Relaxed structures from a DFT study of Al at the coincidence interface of Ir(111) with Ti-terminated TiN(111)

They can include metastable forms and reference structures, such as a clean host or a free molecule. Learned potentials proposed many of the starting structures, and made any amorphous part.

A slab (AlIr96N39Ti52, net moment 7.2 μB), relaxed in r2SCAN with the first 42 atoms held:
188
Lattice="10.8748 0 0 -5.4374 9.4178 0 0 0 33.45" pbc="T T F"
N 9.21 0.513 12.511
N 1.273 1.18 12.511
N 4.221 1.892 12.548
N 7.12 2.71 12.548
N -0.82 3.412 12.482
N 2.065 4.091 12.491
N 4.962 4.812 12.548
N -2.931 5.579 12.491
N -0.003 6.277 12.458
N 2.887 7.002 12.482
N 5.82 7.72 12.511
N -2.076 8.417 12.482
N 0.857 9.162 12.491
Ti 2.953 0.66 13.664
Ti 5.983 1.402 13.664
Ti 8.821 2.228 13.664
Ti 0.802 2.857 13.676
Ti 3.657 3.531 13.664
Ti 6.663 4.481 13.664
Ti -1.256 5.127 13.667
Ti 1.619 5.767 13.667
Ti 4.529 6.525 13.664
Ti -3.367 7.29 13.676
Ti -0.372 7.937 13.667
Ti 2.556 8.684 13.676
Ti 5.435 9.417 13.651
Ir -0.034 1.551 15.805
Ir -1.351 3.859 15.848
Ir -0.003 6.277 15.814
Ir 2.764 6.319 15.848
Ir 4.106 8.614 15.805
Ir -4.081 8.667 15.805
Ir -1.423 8.653 15.848
Ir 8.103 1.493 15.865
Ir 2.675 1.649 15.865
Ir 1.406 3.979 15.853
Ir -2.698 6.206 15.853
Ir 5.525 6.271 15.865
Ir 1.283 8.647 15.853
Ir 5.364 1.596 15.988
Ir 6.804 3.847 15.988
Ir 4.135 3.97 15.988
Al 7.514 0.966 4.438
Ti 10.851 0.004 6.488
Ti 2.929 0.731 6.494
Ti 5.873 1.443 6.54
Ti 8.76 2.156 6.533
Ti 0.825 2.902 6.495
Ti 3.76 3.611 6.502
Ti 6.693 4.325 6.496
Ti -1.256 5.062 6.494
Ti 1.681 5.799 6.496
Ti 4.591 6.519 6.494
Ti -3.351 7.243 6.49
Ti -0.408 7.985 6.491
Ti 2.503 8.717 6.533
N 4.593 0.236 7.614
N -0.413 1.689 7.608
N 2.504 2.412 7.608
N 5.432 3.145 7.617
N 8.359 3.87 7.614
N 0.419 4.59 7.604
N 3.346 5.305 7.609
N 6.266 6.03 7.597
N -1.674 6.761 7.593
N 1.248 7.482 7.609
N 4.185 8.208 7.609
N -3.771 8.935 7.592
N 7.526 0.969 7.683
Ti 9.205 0.485 8.835
Ti 1.255 1.201 8.81
Ti 4.181 1.931 8.829
Ti 7.103 2.666 8.846
Ti -0.841 3.384 8.819
Ti 2.087 4.099 8.813
Ti 5.015 4.827 8.822
Ti -2.937 5.558 8.809
Ti -0.006 6.278 8.805
Ti 2.927 6.996 8.819
Ti 5.851 7.726 8.808
Ti -2.091 8.451 8.81
Ti 0.835 9.172 8.835
N 2.928 0.715 10.063
N 5.854 1.453 10.082
N 8.786 2.182 10.073
N 0.842 2.891 10.057
N 3.763 3.618 10.073
N 6.682 4.352 10.076
N -1.26 5.072 10.052
N 1.668 5.792 10.052
N 4.592 6.518 10.063
N -3.356 7.239 10.056
N -0.425 7.965 10.055
N 2.507 8.698 10.066
N -5.435 9.414 10.064
Ti 4.611 0.234 11.318
Ti 7.543 0.978 11.318
Ti -0.407 1.696 11.297
Ti 2.509 2.392 11.309
Ti 8.362 3.88 11.318
Ti 0.423 4.586 11.306
Ti 3.33 5.301 11.315
Ti 6.251 6.044 11.308
Ti -1.681 6.754 11.306
Ti 1.249 7.49 11.31
Ti 4.168 8.215 11.296
Ti -3.768 8.919 11.292
Ti 5.433 3.138 11.352
Ir 1.344 0.803 18.115
Ir 9.502 0.763 18.116
Ir 0.006 3.152 18.119
Ir -1.342 5.479 18.135
Ir 1.357 5.517 18.135
Ir -2.714 7.833 18.119
Ir -0.025 7.837 18.136
Ir 2.699 7.848 18.119
Ir 5.457 7.848 18.115
Ir 4.033 0.782 18.155
Ir 6.756 0.759 18.151
Ir 5.434 3.138 18.193
Ir 8.176 3.102 18.156
Ir 2.713 3.183 18.151
Ir 4.094 5.53 18.155
Ir 6.834 5.472 18.151
Ir 8.152 0 20.343
Ir -1.349 2.341 20.345
Ir 1.36 2.354 20.343
Ir 0.008 4.705 20.345
Ir -1.369 7.055 20.344
Ir 1.355 7.072 20.345
Ir 4.08 7.079 20.345
Ir 6.795 7.06 20.343
Ir -2.737 9.412 20.345
Ir 5.435 9.416 20.334
Ir 6.797 2.344 20.364
Ir 4.068 2.356 20.364
Ir -2.708 4.693 20.354
Ir 2.724 4.726 20.354
Ir 5.443 4.714 20.364
Ir -0.021 9.413 20.354
Ir -0.001 1.566 22.577
Ir 2.713 1.565 22.578
Ir 5.435 1.566 22.578
Ir 8.159 1.566 22.578
Ir -1.358 3.921 22.571
Ir 1.357 3.922 22.57
Ir 4.074 3.925 22.578
Ir 6.798 3.923 22.578
Ir -2.721 6.278 22.57
Ir -0.002 6.277 22.564
Ir 2.717 6.28 22.571
Ir 5.435 6.282 22.578
Ir -4.083 8.632 22.577
Ir -1.364 8.63 22.571
Ir 1.358 8.632 22.57
Ir 4.078 8.634 22.577
Ir 1.357 0.782 24.786
Ir 4.075 0.782 24.783
Ir 6.795 0.783 24.783
Ir 9.515 0.783 24.787
Ir 0.001 3.138 24.782
Ir 2.717 3.139 24.782
Ir 5.436 3.138 24.784
Ir 8.157 3.137 24.783
Ir -1.359 5.491 24.78
Ir 1.358 5.495 24.779
Ir 4.076 5.495 24.783
Ir 6.796 5.493 24.782
Ir -2.721 7.845 24.782
Ir -0.004 7.846 24.779
Ir 2.716 7.848 24.783
Ir 5.436 7.848 24.787
Ir 8.154 0.001 26.956
Ir -1.359 2.353 26.956
Ir 1.361 2.353 26.956
Ir 4.077 2.352 26.954
Ir 6.796 2.353 26.954
Ir 0.001 4.707 26.952
Ir 2.719 4.708 26.953
Ir 5.436 4.707 26.954
Ir 8.156 4.706 26.953
Ir -1.361 7.06 26.952
Ir 1.358 7.063 26.952
Ir 4.076 7.063 26.956
Ir 6.795 7.06 26.956
Ir -2.72 9.415 26.956
Ir -0.002 9.416 26.953
Ir 5.437 9.416 26.958

A slab (Ir96N39Ti52, net moment 8.3 μB), relaxed in r2SCAN with the first 42 atoms held:
187
Lattice="10.8748 0 0 -5.4374 9.4178 0 0 0 33.45" pbc="T T F"
N 9.21 0.513 12.511
N 1.273 1.18 12.511
N 4.221 1.892 12.548
N 7.12 2.71 12.548
N -0.82 3.412 12.482
N 2.065 4.091 12.491
N 4.962 4.812 12.548
N -2.931 5.579 12.491
N -0.003 6.277 12.458
N 2.887 7.002 12.482
N 5.82 7.72 12.511
N -2.076 8.417 12.482
N 0.857 9.162 12.491
Ti 2.953 0.66 13.664
Ti 5.983 1.402 13.664
Ti 8.821 2.228 13.664
Ti 0.802 2.857 13.676
Ti 3.657 3.531 13.664
Ti 6.663 4.481 13.664
Ti -1.256 5.127 13.667
Ti 1.619 5.767 13.667
Ti 4.529 6.525 13.664
Ti -3.367 7.29 13.676
Ti -0.372 7.937 13.667
Ti 2.556 8.684 13.676
Ti 5.435 9.417 13.651
Ir -0.034 1.551 15.805
Ir -1.351 3.859 15.848
Ir -0.003 6.277 15.814
Ir 2.764 6.319 15.848
Ir 4.106 8.614 15.805
Ir -4.081 8.667 15.805
Ir -1.423 8.653 15.848
Ir 8.103 1.493 15.865
Ir 2.675 1.649 15.865
Ir 1.406 3.979 15.853
Ir -2.698 6.206 15.853
Ir 5.525 6.271 15.865
Ir 1.283 8.647 15.853
Ir 5.364 1.596 15.988
Ir 6.804 3.847 15.988
Ir 4.135 3.97 15.988
Ti 2.925 0.724 6.503
Ti 5.852 1.449 6.508
Ti 8.779 2.171 6.503
Ti 0.834 2.896 6.502
Ti 3.762 3.62 6.509
Ti 6.688 4.344 6.508
Ti -1.258 5.067 6.503
Ti 1.672 5.795 6.503
Ti 4.599 6.518 6.503
Ti -3.35 7.243 6.502
Ti -0.423 7.969 6.503
Ti 2.507 8.693 6.502
Ti 5.434 9.416 6.5
N 4.599 0.241 7.615
N 7.526 0.968 7.614
N -0.419 1.69 7.61
N 2.51 2.411 7.614
N 5.435 3.138 7.619
N 8.361 3.862 7.615
N 0.417 4.585 7.61
N 3.344 5.309 7.615
N 6.268 6.034 7.614
N -1.678 6.76 7.61
N 1.253 7.486 7.61
N 4.178 8.21 7.61
N -3.767 8.931 7.61
Ti 9.2 0.485 8.817
Ti 1.255 1.204 8.817
Ti 4.185 1.929 8.829
Ti 7.106 2.659 8.829
Ti -0.842 3.381 8.82
Ti 2.088 4.098 8.818
Ti 5.014 4.824 8.829
Ti -2.934 5.556 8.818
Ti -0.002 6.277 8.812
Ti 2.926 6.998 8.819
Ti 5.85 7.725 8.817
Ti -2.091 8.452 8.819
Ti 0.839 9.176 8.818
N 2.93 0.716 10.066
N 5.856 1.452 10.075
N 8.784 2.179 10.066
N 0.841 2.892 10.06
N 3.764 3.615 10.076
N 6.683 4.346 10.075
N -1.259 5.07 10.054
N 1.67 5.793 10.054
N 4.59 6.518 10.066
N -3.356 7.239 10.06
N -0.42 7.968 10.054
N 2.507 8.7 10.06
N 5.435 9.416 10.063
Ti 4.613 0.233 11.319
Ti 7.543 0.977 11.312
Ti -0.409 1.695 11.296
Ti 2.509 2.392 11.312
Ti 8.36 3.878 11.319
Ti 0.423 4.586 11.309
Ti 3.33 5.301 11.318
Ti 6.251 6.044 11.312
Ti -1.68 6.753 11.309
Ti 1.249 7.491 11.309
Ti 4.168 8.217 11.297
Ti -3.768 8.919 11.297
Ti 5.434 3.138 11.352
Ir 1.344 0.803 18.115
Ir 9.502 0.763 18.116
Ir 0.006 3.152 18.119
Ir -1.342 5.479 18.135
Ir 1.357 5.517 18.135
Ir -2.714 7.833 18.119
Ir -0.025 7.837 18.136
Ir 2.699 7.848 18.119
Ir 5.457 7.848 18.115
Ir 4.033 0.782 18.155
Ir 6.756 0.759 18.152
Ir 5.434 3.138 18.193
Ir 8.176 3.103 18.156
Ir 2.713 3.184 18.151
Ir 4.094 5.53 18.155
Ir 6.833 5.472 18.151
Ir 8.152 0 20.343
Ir -1.349 2.341 20.345
Ir 1.36 2.354 20.343
Ir 0.008 4.705 20.345
Ir -1.369 7.055 20.345
Ir 1.354 7.072 20.345
Ir 4.08 7.079 20.345
Ir 6.795 7.06 20.343
Ir -2.737 9.412 20.345
Ir 5.435 9.416 20.334
Ir 6.797 2.344 20.364
Ir 4.067 2.356 20.364
Ir -2.708 4.693 20.354
Ir 2.724 4.726 20.354
Ir 5.443 4.714 20.364
Ir -0.021 9.413 20.354
Ir -0.001 1.566 22.577
Ir 2.713 1.565 22.578
Ir 5.435 1.566 22.578
Ir 8.159 1.566 22.578
Ir -1.359 3.921 22.571
Ir 1.357 3.922 22.57
Ir 4.074 3.924 22.578
Ir 6.797 3.923 22.578
Ir -2.721 6.278 22.571
Ir -0.002 6.277 22.565
Ir 2.717 6.28 22.571
Ir 5.435 6.282 22.578
Ir -4.083 8.632 22.577
Ir -1.365 8.63 22.571
Ir 1.358 8.632 22.571
Ir 4.077 8.634 22.577
Ir 1.357 0.782 24.787
Ir 4.075 0.782 24.783
Ir 6.795 0.783 24.783
Ir 9.515 0.783 24.787
Ir 0 3.138 24.783
Ir 2.717 3.139 24.783
Ir 5.436 3.138 24.784
Ir 8.157 3.137 24.783
Ir -1.359 5.491 24.78
Ir 1.357 5.494 24.78
Ir 4.076 5.495 24.784
Ir 6.796 5.492 24.783
Ir -2.721 7.845 24.783
Ir -0.004 7.846 24.78
Ir 2.715 7.848 24.783
Ir 5.435 7.848 24.787
Ir 8.154 0.001 26.956
Ir -1.359 2.353 26.956
Ir 1.361 2.353 26.956
Ir 4.077 2.352 26.955
Ir 6.796 2.353 26.955
Ir 0.001 4.707 26.953
Ir 2.719 4.708 26.953
Ir 5.436 4.707 26.955
Ir 8.156 4.706 26.953
Ir -1.361 7.06 26.952
Ir 1.358 7.063 26.952
Ir 4.076 7.063 26.956
Ir 6.794 7.06 26.956
Ir -2.72 9.415 26.956
Ir -0.003 9.416 26.953
Ir 5.436 9.417 26.958
